Relaxed point defects in Ga2Mg3Se6 (C2)

Each is one defect in a periodic cell, named by the atoms that it adds and removes. Nearby atoms may have rearranged, and its site needn't be the most stable one. Unless it was free, the lattice is the bulk crystal's, which may come from another functional.

Se in place of one Mg atom (Ga10Mg14Se31, charge +1, atomic moments summing to 0.7 μB), relaxed in r2SCAN:
55
Lattice="-2.9943 8.3132 5.789 2.9943 8.3132 -5.789 -11.8792 0 -5.8182" pbc="T T T"
Se -8.883 6.016 -8.729
Ga -5.88 8.435 -8.732
Mg -8.894 11.026 -8.715
Se -7.579 7.385 -7.221
Se -10.437 9.606 -7.202
Se -4.461 9.602 -7.153
Se -7.339 12.417 -7.16
Se -10.426 3.929 -7.122
Ga -8.89 2.58 -5.854
Mg -5.98 5.636 -5.857
Mg -11.853 5.664 -5.838
Ga -11.887 10.896 -5.773
Ga -5.907 10.985 -5.798
Mg -8.923 13.974 -5.798
Se -7.487 4.063 -4.493
Se -7.317 9.521 -4.501
Se -1.452 9.601 -4.46
Se -10.336 12.233 -4.507
Se -10.354 1.286 -4.441
Se -4.452 7.038 -4.409
Se -10.373 7.07 -4.353
Se 1.657 7.384 -4.376
Se -4.487 12.429 -4.436
Se -7.478 15.334 -4.213
Mg -2.966 5.57 -2.984
Mg -5.923 2.662 -2.938
Mg -8.901 5.602 -2.935
Ga -11.889 8.239 -2.922
Ga -5.905 8.25 -2.946
Ga -0.044 8.438 -2.87
Mg -8.901 10.805 -2.912
Mg -2.975 10.982 -2.883
Mg -5.932 13.885 -2.83
Se -1.431 7.022 -1.592
Se -13.4 7.068 -1.489
Se -7.432 7.094 -1.533
Se -4.416 4.112 -1.382
Se -10.453 9.468 -1.362
Se -4.497 9.535 -1.404
Se -7.411 12.321 -1.377
Se -4.446 15.356 -1.405
Se -1.583 1.22 -1.325
Se -1.409 12.377 -1.32
Ga -2.993 2.673 -0.02
Mg -5.948 5.727 -0.016
Ga -5.943 10.879 -0.016
Mg -2.922 13.948 0.036
Se -1.56 4.107 1.339
Se -1.444 9.473 1.338
Se -4.482 12.324 1.349
Se -7.392 9.532 1.37
Se -4.463 7.09 1.507
Mg -2.989 5.601 2.906
Ga -5.988 8.251 2.919
Mg -2.985 10.82 2.89

Se in place of one Mg atom (Ga10Mg14Se31, charge -1, atomic moments summing to 0.6 μB), loosely relaxed in r2SCAN:
55
Lattice="-2.9943 8.3132 5.789 2.9943 8.3132 -5.789 -11.8792 0 -5.8182" pbc="T T T"
Mg -8.876 11.022 -8.866
Ga -5.967 8.117 -8.554
Se -10.041 5.686 -8.468
Se -10.453 9.663 -7.313
Se -7.553 6.994 -7.209
Se -7.342 12.393 -7.22
Se -4.482 9.509 -7.129
Se -10.541 3.579 -6.729
Mg -11.608 5.89 -6.205
Ga -5.925 10.933 -5.851
Mg -5.992 5.594 -5.827
Ga -11.751 10.996 -5.775
Mg -8.895 13.948 -5.793
Ga -8.787 2.364 -5.695
Se -7.348 9.569 -4.473
Se -1.504 9.752 -4.53
Se -4.506 12.424 -4.488
Se -7.428 3.954 -4.417
Se -4.455 7.038 -4.398
Se -10.31 7.098 -4.39
Se 1.465 7.374 -4.41
Se -10.387 12.402 -4.442
Se -10.287 1.085 -4.32
Se -7.424 15.343 -4.251
Mg -8.886 5.566 -2.983
Mg -2.936 5.631 -2.972
Ga -11.828 8.249 -2.952
Ga -5.917 8.276 -2.973
Ga -0.118 8.51 -2.986
Mg -8.938 10.935 -2.966
Mg -5.915 2.563 -2.864
Mg -2.974 11.056 -2.881
Mg -5.94 13.87 -2.883
Se -7.413 7.061 -1.562
Se -1.55 7.216 -1.578
Se -13.336 7.069 -1.532
Se -4.47 15.351 -1.464
Se -1.585 1.264 -1.39
Se -4.405 4.134 -1.432
Se -10.36 9.444 -1.389
Se -4.501 9.57 -1.419
Se -7.382 12.337 -1.36
Se -1.395 12.422 -1.319
Ga -2.94 2.755 -0.041
Mg -5.933 5.712 -0.035
Ga -5.933 10.907 -0.007
Mg -2.929 14.005 0.026
Se -1.505 4.236 1.233
Se -7.383 9.527 1.349
Se -1.346 9.565 1.344
Se -4.463 12.351 1.359
Se -4.46 7.084 1.494
Mg -2.952 5.6 2.88
Ga -5.98 8.262 2.908
Mg -2.886 10.894 2.898

Se in place of one Mg atom (Ga10Mg14Se31, charge -3, atomic moments summing to 0.7 μB), loosely relaxed in r2SCAN:
55
Lattice="-2.9943 8.3132 5.789 2.9943 8.3132 -5.789 -11.8792 0 -5.8182" pbc="T T T"
Mg -8.883 10.804 -8.806
Ga -5.888 8.081 -8.511
Se -7.473 6.87 -7.346
Se -10.547 9.686 -7.163
Se -7.362 12.321 -7.204
Se -4.432 9.511 -7.092
Se -10.366 3.548 -6.741
Mg -5.981 5.676 -5.804
Ga -5.912 10.905 -5.82
Mg -8.864 13.955 -5.767
Ga -8.648 2.357 -5.677
Ga -11.781 11.106 -5.699
Se 1.318 8.167 -4.557
Se -7.376 9.553 -4.462
Se -4.557 12.46 -4.475
Se -7.322 3.947 -4.373
Se -10.398 6.992 -4.441
Se -10.441 12.535 -4.362
Se -10.15 1.069 -4.316
Se -4.437 7.029 -4.313
Se -1.696 9.813 -4.325
Se -7.337 15.378 -4.285
Mg -8.925 5.505 -3.016
Se 1.221 5.451 -3
Ga -11.847 8.255 -2.995
Mg -8.969 11 -3.003
Ga -5.939 8.268 -2.948
Mg -5.801 2.546 -2.81
Mg -2.991 5.539 -2.845
Ga -0.281 8.528 -2.811
Mg -5.893 13.956 -2.838
Mg -3.049 11.232 -2.742
Se -1.44 1.397 -1.799
Se -13.309 6.998 -1.587
Se -7.405 6.962 -1.575
Se -10.297 9.404 -1.451
Se -4.299 15.388 -1.49
Se -1.688 7.204 -1.401
Se -4.573 9.619 -1.408
Se -7.443 12.405 -1.429
Se -4.287 3.925 -1.321
Se -1.41 12.568 -1.217
Mg 0.181 5.711 -0.464
Mg -5.869 5.532 -0.139
Ga -6.046 10.968 -0.051
Ga -2.637 2.103 0.226
Mg -2.769 14.254 0.311
Se -4.636 12.488 1.171
Se -1.433 4.003 1.259
Se -7.422 9.482 1.267
Se -4.426 6.947 1.383
Se -1.375 9.653 1.38
Mg -2.817 11.352 2.698
Mg -2.908 5.49 2.812
Ga -5.884 8.254 2.757

Se in place of one Ga atom (Ga9Mg15Se31, charge +1), relaxed in r2SCAN:
55
Lattice="-2.9943 8.3132 5.789 2.9943 8.3132 -5.789 -11.8792 0 -5.8182" pbc="T T T"
Mg -8.894 5.584 -8.712
Ga -5.946 8.28 -8.669
Mg -8.895 10.931 -8.714
Se -7.46 7.072 -7.27
Se -10.292 4 -7.186
Se -10.443 9.549 -7.197
Se -4.508 9.571 -7.169
Se -7.389 12.397 -7.169
Mg -5.915 5.718 -5.8
Ga -5.933 10.944 -5.809
Ga -8.866 2.615 -5.739
Mg -8.9 13.933 -5.734
Se -4.499 12.41 -4.472
Se -10.343 1.234 -4.442
Se -7.46 4.116 -4.427
Se -10.357 7.084 -4.374
Se -7.373 9.577 -4.443
Se -1.405 9.567 -4.442
Se -10.49 12.314 -4.449
Se -4.424 7.113 -4.318
Se 1.546 7.069 -4.334
Se -7.445 15.379 -4.292
Mg -5.932 2.643 -2.887
Mg -2.977 5.605 -2.914
Se -11.892 8.347 -2.925
Ga -5.932 8.309 -2.917
Ga 0.03 8.28 -2.938
Mg -8.879 10.947 -2.879
Mg -2.978 10.951 -2.937
Mg -5.925 13.918 -2.905
Mg -8.875 5.593 -2.847
Se -13.422 7.083 -1.468
Se -7.447 7.133 -1.487
Se -1.461 7.065 -1.521
Se -4.488 15.426 -1.491
Se -1.538 1.269 -1.379
Se -4.51 9.586 -1.384
Se -7.381 12.414 -1.359
Se -1.449 12.421 -1.396
Se -4.407 4.098 -1.349
Se -10.265 9.542 -1.156
Mg -0.003 5.617 -0.084
Ga -0.037 10.929 -0.079
Ga -2.974 2.633 -0.012
Mg -5.948 5.724 -0.014
Ga -5.951 10.948 -0.016
Mg -2.99 14.029 -0.022
Se -1.632 9.54 1.132
Se -4.52 12.413 1.327
Se -1.516 4.087 1.351
Se -7.391 9.587 1.355
Se -4.453 7.132 1.469
Mg -3.021 5.59 2.825
Ga -5.976 8.305 2.892
Mg -3.021 10.949 2.85

Mg in place of one Se atom (Ga10Mg16Se29, charge +2), loosely relaxed in r2SCAN:
55
Lattice="-2.9943 8.3132 5.789 2.9943 8.3132 -5.789 -11.8792 0 -5.8182" pbc="T T T"
Mg -8.789 5.572 -8.688
Mg -9.004 11.204 -8.559
Ga -5.518 7.899 -8.154
Se -10.349 4.172 -7.24
Se -7.442 7.103 -7.162
Se -10.361 9.577 -7.178
Se -7.277 12.386 -7.118
Se -4.362 9.595 -6.987
Mg -11.519 0.403 -5.779
Ga -11.828 10.938 -5.791
Ga -9.387 2.356 -5.7
Mg -6.09 5.47 -5.652
Ga -5.916 10.922 -5.674
Mg -8.794 13.956 -5.707
Se -1.345 9.606 -4.479
Se -7.688 3.859 -4.423
Se -7.396 9.56 -4.394
Se -10.374 12.368 -4.428
Se -4.442 12.413 -4.416
Se -4.566 6.996 -4.32
Se -10.371 7.074 -4.311
Se 1.695 7.194 -4.345
Se -7.36 15.5 -4.249
Mg -2.932 5.658 -2.968
Mg -5.958 2.642 -2.931
Mg -8.855 5.6 -2.92
Ga -5.975 8.267 -2.872
Ga -11.793 8.37 -2.933
Ga 0.073 8.407 -2.93
Mg -2.938 10.921 -2.894
Mg -5.856 13.91 -2.865
Mg -8.929 10.888 -2.797
Se -1.444 7.177 -1.595
Se -1.504 1.441 -1.493
Se -13.295 7.011 -1.498
Se -4.392 15.475 -1.502
Se -4.392 4.14 -1.407
Se -7.494 7.115 -1.439
Se -4.501 9.556 -1.389
Se -7.401 12.431 -1.356
Se -1.378 12.371 -1.355
Se -10.57 9.593 -1.303
Mg 0.046 5.794 -0.1
Ga -5.907 10.983 -0.063
Mg -2.877 14.064 -0.076
Ga -2.985 2.745 -0.025
Mg -5.93 5.73 -0.028
Se -4.475 12.503 1.243
Se -1.482 4.154 1.299
Se -7.332 9.634 1.341
Se -1.408 9.557 1.344
Se -4.377 7.116 1.445
Mg -2.899 11.136 2.741
Ga -5.93 8.288 2.793
Mg -3.002 5.589 2.878

Mg in place of one Se atom (Ga10Mg16Se29, charge +4), loosely relaxed in r2SCAN:
55
Lattice="-2.9943 8.3132 5.789 2.9943 8.3132 -5.789 -11.8792 0 -5.8182" pbc="T T T"
Mg -8.742 5.615 -8.718
Mg -9.226 11.358 -8.282
Ga -5.534 7.935 -8.132
Se -10.319 4.147 -7.195
Se -7.437 7.091 -7.13
Se -10.422 9.523 -7.109
Se -7.278 12.425 -7.093
Se -4.363 9.629 -7.004
Ga -8.505 3.02 -6.228
Mg -11.837 5.813 -5.796
Ga -11.874 10.933 -5.774
Ga -5.878 10.96 -5.672
Mg -5.888 5.631 -5.634
Mg -8.774 13.959 -5.624
Se -7.325 9.528 -4.451
Se -1.406 9.576 -4.455
Se -7.509 4.026 -4.359
Se -10.382 12.339 -4.41
Se -4.446 12.457 -4.405
Se -10.333 7.15 -4.306
Se -4.38 7.116 -4.313
Se 1.466 7.005 -4.242
Se -7.381 15.551 -4.231
Ga -11.839 8.384 -2.978
Mg -5.846 2.562 -2.889
Mg -2.945 5.629 -2.903
Mg -8.904 5.678 -2.861
Ga -5.888 8.29 -2.89
Ga -0.047 8.411 -2.851
Mg -8.777 10.894 -2.899
Mg -2.967 10.955 -2.89
Mg -5.879 13.935 -2.869
Se -1.621 1.455 -1.545
Se -13.259 6.951 -1.528
Se -7.428 7.134 -1.481
Se -1.468 7.11 -1.492
Se -4.435 15.491 -1.485
Se -4.405 4.117 -1.365
Se -4.473 9.571 -1.363
Se -7.389 12.429 -1.356
Se -10.394 9.505 -1.337
Se -1.374 12.394 -1.348
Mg -0.313 16.358 -0.346
Ga -5.931 10.942 -0.059
Mg -3.045 13.935 -0.084
Ga -3.036 2.718 0.035
Mg -5.929 5.739 -0.022
Se -1.457 4.09 1.31
Se -7.407 9.563 1.262
Se -4.542 12.428 1.31
Se -4.373 7.147 1.44
Se -1.457 9.549 1.364
Ga -6.023 8.24 2.729
Mg -3.019 5.546 2.792
Mg -2.933 11.078 2.753

Mg in place of one Se atom (Ga10Mg16Se29, charge -2), loosely relaxed in r2SCAN:
55
Lattice="-2.9943 8.3132 5.789 2.9943 8.3132 -5.789 -11.8792 0 -5.8182" pbc="T T T"
Mg -8.483 8.647 -10.925
Ga -6.216 8.247 -9.239
Mg -8.752 10.864 -9.126
Mg -8.836 5.473 -8.546
Se -4.607 9.488 -7.402
Se -7.346 7.001 -7.307
Se -10.341 9.682 -7.329
Se -7.348 12.293 -7.329
Se -10.417 4.148 -7.113
Ga -5.895 10.839 -5.955
Mg -11.838 5.833 -5.878
Mg -5.869 5.761 -5.761
Ga -11.824 10.851 -5.806
Mg -8.769 13.862 -5.837
Ga -9.219 2.424 -5.156
Se -1.296 9.605 -4.498
Se -4.417 12.284 -4.533
Se -10.418 12.368 -4.471
Se -7.32 4.223 -4.351
Se -7.337 9.615 -4.418
Se -7.247 15.197 -4.43
Se 1.517 6.904 -4.287
Se -4.344 7.232 -4.321
Se -10.417 7.137 -4.232
Mg -5.865 13.801 -2.965
Mg -8.828 5.656 -2.899
Mg -2.933 5.709 -2.898
Ga -5.917 8.332 -2.898
Ga 0.118 8.369 -2.934
Mg -2.929 10.88 -2.946
Mg -5.98 2.705 -2.842
Ga -11.805 8.445 -2.8
Mg -8.935 10.935 -2.85
Se -1.457 7.249 -1.531
Se -4.455 15.345 -1.49
Se -7.404 7.17 -1.441
Se -1.429 12.332 -1.366
Se -1.478 1.313 -1.323
Se -4.334 4.148 -1.349
Se -13.356 7.143 -1.35
Se -4.494 9.606 -1.336
Se -10.527 9.727 -1.296
Se -7.35 12.402 -1.341
Mg -2.993 13.902 -0.055
Mg -5.931 5.709 0.009
Ga -5.974 10.947 0.021
Ga -2.857 2.787 0.068
Se -1.548 4.333 1.387
Se -7.409 9.607 1.412
Se -1.45 9.569 1.446
Se -4.536 12.407 1.381
Se -4.459 7.11 1.545
Ga -5.981 8.327 2.922
Mg -2.913 11.08 2.934
Mg -3.013 5.681 3.019

Mg in place of one Se atom (Ga10Mg16Se29, charge -4), relaxed in r2SCAN:
55
Lattice="-2.9943 8.3132 5.789 2.9943 8.3132 -5.789 -11.8792 0 -5.8182" pbc="T T T"
Ga -6.422 8.311 -9.144
Mg -8.898 10.751 -8.833
Mg -8.939 5.429 -8.549
Se -4.535 9.326 -7.403
Se -7.175 12.151 -7.275
Se -7.477 6.908 -7.22
Se -10.583 4.146 -7.104
Se -10.423 9.521 -7.057
Mg -8.923 13.859 -6.326
Ga -5.728 10.751 -5.942
Mg -5.946 5.654 -5.743
Mg -12.021 5.645 -5.521
Ga -9.261 2.29 -5.441
Mg -11.805 0.635 -5.246
Se -10.446 12.496 -4.616
Se -7.271 9.585 -4.459
Se -4.398 12.279 -4.521
Se -7.583 15.101 -4.531
Se -7.443 4.076 -4.422
Se -1.073 9.748 -4.365
Se -4.372 7.119 -4.326
Se -10.355 7.202 -4.251
Se 1.453 6.957 -4.225
Se -12.924 4.76 -3.215
Mg -8.853 11.085 -3.076
Mg -5.963 13.867 -3.142
Mg -8.849 5.589 -2.951
Mg -2.823 10.92 -2.973
Mg -5.987 2.617 -2.91
Ga -5.91 8.277 -2.913
Ga -11.752 8.547 -2.852
Mg -3.059 5.561 -2.804
Ga -0.02 8.325 -2.778
Se -4.477 15.322 -1.679
Se -1.554 1.128 -1.618
Se -7.403 7.087 -1.485
Se -10.386 9.891 -1.49
Se -4.413 3.945 -1.44
Se -1.52 7.044 -1.405
Se -4.471 9.614 -1.41
Se -7.339 12.453 -1.422
Se -1.488 12.471 -1.324
Se -13.388 7.589 -1.226
Mg -5.883 5.514 -0.189
Ga -5.977 10.953 -0.076
Ga -0.001 10.979 -0.02
Mg -3.092 14.017 -0.028
Ga -2.014 2.988 0.376
Se -7.425 9.547 1.234
Se -4.445 6.96 1.339
Se -4.591 12.42 1.326
Se -1.431 9.655 1.395
Ga -5.961 8.223 2.682
Mg -3.026 11.02 2.902
Mg -3.08 6.019 3.225

Mg in place of one Se atom (Ga10Mg16Se29, charge +1, atomic moments summing to 0.5 μB), relaxed in r2SCAN:
55
Lattice="-2.9943 8.3132 5.789 2.9943 8.3132 -5.789 -11.8792 0 -5.8182" pbc="T T T"
Mg -8.823 5.579 -8.659
Mg -8.634 10.798 -8.63
Ga -6.198 8.388 -8.487
Se -10.361 4.123 -7.256
Se -10.364 9.571 -7.153
Se -7.577 7.032 -7.066
Se -4.54 9.578 -7.082
Se -7.297 12.406 -7.131
Mg -11.831 5.7 -5.87
Ga -9.256 2.37 -5.752
Ga -11.819 10.954 -5.804
Mg -8.816 13.987 -5.752
Mg -6.033 5.556 -5.703
Ga -5.883 10.996 -5.694
Mg -11.4 0.411 -5.643
Se -7.61 3.875 -4.452
Se -7.352 9.612 -4.386
Se -1.351 9.607 -4.43
Se -10.396 12.404 -4.446
Se -4.499 12.511 -4.366
Se -10.365 7.048 -4.32
Se -4.491 7.034 -4.325
Se 1.674 7.192 -4.34
Se -7.628 15.567 -4.195
Ga -11.776 8.362 -2.952
Mg -5.978 2.58 -2.892
Mg -8.838 5.576 -2.938
Mg -2.95 5.628 -2.933
Ga -5.939 8.283 -2.895
Ga 0.075 8.387 -2.879
Mg -2.966 10.983 -2.902
Mg -6.017 14.081 -2.873
Mg -8.91 10.948 -2.845
Se -1.426 7.107 -1.556
Se -13.314 7.059 -1.516
Se -7.437 7.086 -1.475
Se -4.402 15.502 -1.503
Se -1.447 1.382 -1.441
Se -4.366 4.077 -1.355
Se -10.487 9.577 -1.36
Se -4.482 9.571 -1.386
Se -7.384 12.443 -1.356
Se -1.381 12.395 -1.356
Ga -5.903 10.99 -0.066
Mg -2.897 14.074 -0.074
Ga -2.916 2.698 0.031
Mg -5.914 5.707 -0.014
Se -1.393 9.551 1.329
Se -4.471 12.491 1.264
Se -1.354 3.993 1.4
Se -7.289 9.619 1.364
Se -4.339 7.068 1.462
Mg -2.907 11.082 2.747
Ga -5.882 8.265 2.815
Mg -2.918 5.524 2.87

Mg in place of one Se atom (Ga10Mg16Se29, charge +3, atomic moments summing to 0.5 μB), loosely relaxed in r2SCAN:
55
Lattice="-2.9943 8.3132 5.789 2.9943 8.3132 -5.789 -11.8792 0 -5.8182" pbc="T T T"
Mg -8.777 5.527 -8.618
Mg -9.205 11.356 -8.293
Ga -5.513 7.931 -8.156
Se -10.43 4.111 -7.177
Se -7.443 7.157 -7.167
Se -10.425 9.526 -7.125
Se -7.27 12.425 -7.086
Se -4.344 9.622 -7.01
Ga -8.158 3.373 -6.587
Mg -11.854 5.797 -5.843
Ga -11.881 10.919 -5.77
Ga -5.883 10.933 -5.685
Mg -5.974 5.621 -5.623
Mg -8.788 13.947 -5.623
Se -1.395 9.571 -4.459
Se -7.337 9.541 -4.427
Se -10.398 12.328 -4.424
Se -4.44 12.425 -4.409
Se -7.519 4.024 -4.312
Se -10.36 7.106 -4.318
Se -4.414 7.111 -4.322
Se 1.512 6.996 -4.238
Se -7.353 15.508 -4.237
Ga -11.793 8.399 -2.96
Mg -5.879 2.627 -2.902
Mg -2.95 5.647 -2.916
Mg -8.877 5.673 -2.88
Ga -5.902 8.285 -2.879
Ga -0.029 8.388 -2.87
Mg -8.841 10.855 -2.852
Mg -2.97 10.927 -2.886
Mg -5.88 13.89 -2.861
Se -1.623 1.442 -1.536
Se -13.259 6.939 -1.533
Se -7.433 7.137 -1.457
Se -1.497 7.15 -1.5
Se -4.443 15.456 -1.476
Se -4.391 4.131 -1.359
Se -10.403 9.457 -1.309
Se -4.486 9.57 -1.348
Se -7.405 12.422 -1.345
Se -1.395 12.373 -1.345
Mg -0.245 16.406 -0.307
Ga -5.953 10.947 -0.051
Mg -3.025 13.939 -0.063
Ga -3.028 2.724 0.038
Mg -5.934 5.73 -0.016
Se -1.479 4.102 1.326
Se -7.415 9.577 1.298
Se -4.549 12.43 1.31
Se -1.452 9.533 1.376
Se -4.395 7.136 1.463
Mg -3.034 5.546 2.821
Ga -6.036 8.242 2.757
Mg -2.927 11.086 2.758

Mg in place of one Se atom (Ga10Mg16Se29, charge -1, atomic moments summing to 0.4 μB), loosely relaxed in r2SCAN:
55
Lattice="-2.9943 8.3132 5.789 2.9943 8.3132 -5.789 -11.8792 0 -5.8182" pbc="T T T"
Mg -8.623 10.652 -8.79
Mg -8.825 5.587 -8.63
Ga -6.435 8.588 -8.616
Se -10.362 4.133 -7.271
Se -10.383 9.594 -7.166
Se -7.333 12.347 -7.189
Se -7.525 6.968 -7.054
Se -4.512 9.524 -7.074
Mg -11.829 5.695 -5.894
Ga -9.205 2.26 -5.766
Ga -11.83 10.948 -5.808
Ga -5.834 10.98 -5.775
Mg -8.772 14.004 -5.8
Mg -6.03 5.536 -5.695
Mg -11.328 0.523 -5.339
Se -10.409 12.443 -4.501
Se -7.543 3.872 -4.429
Se -7.317 9.626 -4.428
Se -1.34 9.622 -4.425
Se -4.497 12.513 -4.384
Se -10.375 7.024 -4.321
Se -4.464 7.024 -4.321
Se 1.604 7.101 -4.333
Se -7.668 15.524 -4.174
Mg -8.84 5.525 -2.963
Mg -2.946 5.611 -2.914
Ga -5.938 8.277 -2.924
Ga -11.735 8.374 -2.933
Ga 0.089 8.375 -2.888
Mg -8.87 11.011 -2.946
Mg -2.972 10.988 -2.919
Mg -6.036 14.103 -2.913
Mg -6.005 2.568 -2.847
Se -1.442 7.12 -1.554
Se -7.414 7.048 -1.507
Se -10.35 9.613 -1.469
Se -4.414 15.466 -1.492
Se -1.448 1.352 -1.384
Se -13.32 7.172 -1.438
Se -4.487 9.564 -1.393
Se -7.364 12.446 -1.366
Se -1.394 12.4 -1.369
Se -4.355 4.07 -1.335
Ga -5.943 10.96 -0.067
Mg -2.938 14.018 -0.055
Mg -5.895 5.707 -0.001
Ga -2.87 2.726 0.075
Se -4.497 12.428 1.288
Se -1.415 4.117 1.434
Se -7.337 9.602 1.367
Se -1.391 9.558 1.361
Se -4.371 7.098 1.495
Mg -2.91 11.057 2.812
Mg -2.908 5.631 2.933
Ga -5.902 8.315 2.865

Mg in place of one Se atom (Ga10Mg16Se29, charge -3, atomic moments summing to 0.5 μB), relaxed in r2SCAN:
55
Lattice="-2.9943 8.3132 5.789 2.9943 8.3132 -5.789 -11.8792 0 -5.8182" pbc="T T T"
Mg -8.508 10.613 -8.871
Mg -8.856 5.534 -8.625
Ga -6.415 8.707 -8.586
Se -10.386 4.078 -7.253
Se -10.446 9.585 -7.281
Se -7.323 12.383 -7.178
Se -7.51 6.954 -7.12
Se -4.466 9.573 -7.032
Ga -11.827 10.96 -5.897
Mg -11.793 5.661 -5.834
Ga -5.821 11.034 -5.777
Mg -8.81 14.04 -5.822
Mg -6.051 5.558 -5.678
Mg -11.704 0.428 -5.554
Ga -9.29 2.175 -5.642
Ga 1.085 10.314 -4.776
Se -10.419 12.446 -4.539
Se -7.554 3.918 -4.401
Se -10.312 7.136 -4.374
Se -1.368 9.597 -4.369
Se -7.317 9.661 -4.447
Se -4.519 12.566 -4.385
Se -4.458 7.034 -4.32
Se 1.45 6.957 -4.281
Se -7.731 15.585 -4.189
Mg -8.855 5.586 -2.972
Ga -11.745 8.413 -2.98
Mg -8.904 11.012 -2.962
Mg -2.952 11.012 -2.977
Mg -6.079 14.152 -2.954
Ga -5.941 8.3 -2.946
Mg -5.956 2.69 -2.791
Mg -3.106 5.502 -2.812
Ga -0.132 8.248 -2.822
Se -1.469 1.356 -1.658
Se -4.437 15.521 -1.586
Se -7.443 7.117 -1.515
Se -13.339 7.203 -1.471
Se -10.402 9.647 -1.482
Se -1.545 6.977 -1.427
Se -4.513 9.639 -1.437
Se -7.405 12.481 -1.408
Se -1.427 12.459 -1.405
Se -4.393 3.987 -1.298
Mg -5.893 5.62 -0.163
Ga -5.99 10.989 -0.079
Mg -3.047 14.024 -0.127
Se -7.424 9.628 1.295
Se -1.383 9.591 1.291
Se -4.567 12.478 1.258
Se -4.442 7.058 1.367
Se -1.212 4.327 1.703
Ga -5.909 8.343 2.728
Mg -2.922 11.08 2.729
Mg -2.958 5.702 2.878

Ga in place of one Se atom (Ga11Mg15Se29, charge +1), relaxed in r2SCAN:
55
Lattice="-2.9943 8.3132 5.789 2.9943 8.3132 -5.789 -11.8792 0 -5.8182" pbc="T T T"
Mg -8.925 5.623 -8.733
Ga -6.207 8.068 -8.581
Mg -9.163 11.05 -8.497
Se -10.39 4.12 -7.263
Se -4.631 9.452 -7.261
Se -7.333 12.311 -7.249
Se -7.587 6.935 -7.063
Se -10.496 9.497 -7.08
Ga -8.924 2.579 -6.042
Ga -5.904 10.866 -5.816
Mg -8.778 13.935 -5.845
Mg -5.933 5.596 -5.715
Ga -9.964 0.612 -4.989
Se -7.523 3.946 -4.492
Se -4.503 12.401 -4.495
Se -10.442 12.462 -4.52
Se -7.363 9.563 -4.448
Se -1.442 9.581 -4.406
Se -10.429 6.998 -4.287
Se -4.447 7.083 -4.314
Se 1.56 7.213 -4.31
Se -7.482 15.422 -4.291
Mg -8.837 5.562 -2.964
Mg -8.803 11.099 -3.02
Mg -6.001 2.522 -2.939
Mg -3.002 5.578 -2.904
Ga -5.937 8.289 -2.895
Ga -0.036 8.29 -2.88
Ga -11.751 8.411 -2.931
Mg -2.984 10.997 -2.903
Mg -5.884 13.973 -2.934
Se -7.431 7.057 -1.497
Se -1.527 7.065 -1.488
Se -10.262 9.664 -1.538
Se -4.437 15.466 -1.518
Se -1.52 1.326 -1.356
Se -4.459 4.028 -1.379
Se -4.496 9.584 -1.383
Se -7.333 12.467 -1.386
Se -13.268 7.317 -1.293
Se -1.43 12.44 -1.331
Ga -3.018 2.639 0.011
Mg -5.902 5.704 -0.006
Mg -0.015 5.68 -0.025
Ga -5.927 10.977 -0.049
Ga -0.031 10.963 0.032
Mg -2.96 14.097 0.007
Se -7.341 9.583 1.323
Se -4.509 12.449 1.308
Se -1.565 4.117 1.406
Se -1.425 9.566 1.399
Se -4.386 7.112 1.503
Mg -3.023 10.998 2.841
Ga -5.918 8.342 2.871
Mg -2.976 5.716 3.025

Ga in place of one Se atom (Ga11Mg15Se29, charge +3), loosely relaxed in r2SCAN:
55
Lattice="-2.9943 8.3132 5.789 2.9943 8.3132 -5.789 -11.8792 0 -5.8182" pbc="T T T"
Mg -8.753 5.654 -8.731
Mg -9.139 11.305 -8.384
Ga -5.533 7.888 -8.021
Se -10.369 4.179 -7.317
Se -7.472 7.069 -7.074
Se -10.357 9.548 -7.105
Se -7.31 12.425 -7.049
Se -4.372 9.607 -6.903
Ga -9.254 2.445 -5.996
Ga -11.357 0.614 -5.857
Ga -11.846 10.931 -5.776
Mg -6.135 5.389 -5.623
Ga -5.935 10.943 -5.617
Mg -8.812 14.014 -5.641
Se -1.323 9.604 -4.469
Se -7.79 3.752 -4.409
Se 1.843 7.355 -4.434
Se -7.415 9.545 -4.386
Se -10.39 12.369 -4.415
Se -4.453 12.436 -4.381
Se -4.617 6.931 -4.316
Se -10.384 7.036 -4.311
Se -7.406 15.555 -4.162
Mg -2.936 5.628 -2.998
Ga -11.845 8.323 -2.989
Ga 0.14 8.444 -2.952
Mg -5.969 2.55 -2.911
Mg -8.897 5.567 -2.892
Ga -5.995 8.241 -2.873
Mg -2.945 10.918 -2.895
Mg -8.912 10.903 -2.815
Mg -5.862 13.942 -2.833
Se -1.357 7.115 -1.689
Se -1.45 1.427 -1.481
Se -13.357 7.059 -1.47
Se -4.374 15.508 -1.484
Se -4.377 4.1 -1.425
Se -7.51 7.081 -1.441
Se -4.499 9.525 -1.41
Se -10.547 9.487 -1.341
Se -7.413 12.424 -1.349
Se -1.378 12.367 -1.346
Mg 0.029 5.772 -0.084
Ga -5.886 10.977 -0.096
Mg -2.82 14.12 -0.078
Ga -2.972 2.736 -0.017
Mg -5.93 5.696 -0.043
Se -4.459 12.522 1.191
Se -1.476 4.151 1.323
Se -1.441 9.522 1.313
Se -7.293 9.637 1.343
Se -4.362 7.11 1.402
Mg -2.941 11.112 2.67
Ga -5.919 8.244 2.764
Mg -3.042 5.588 2.87
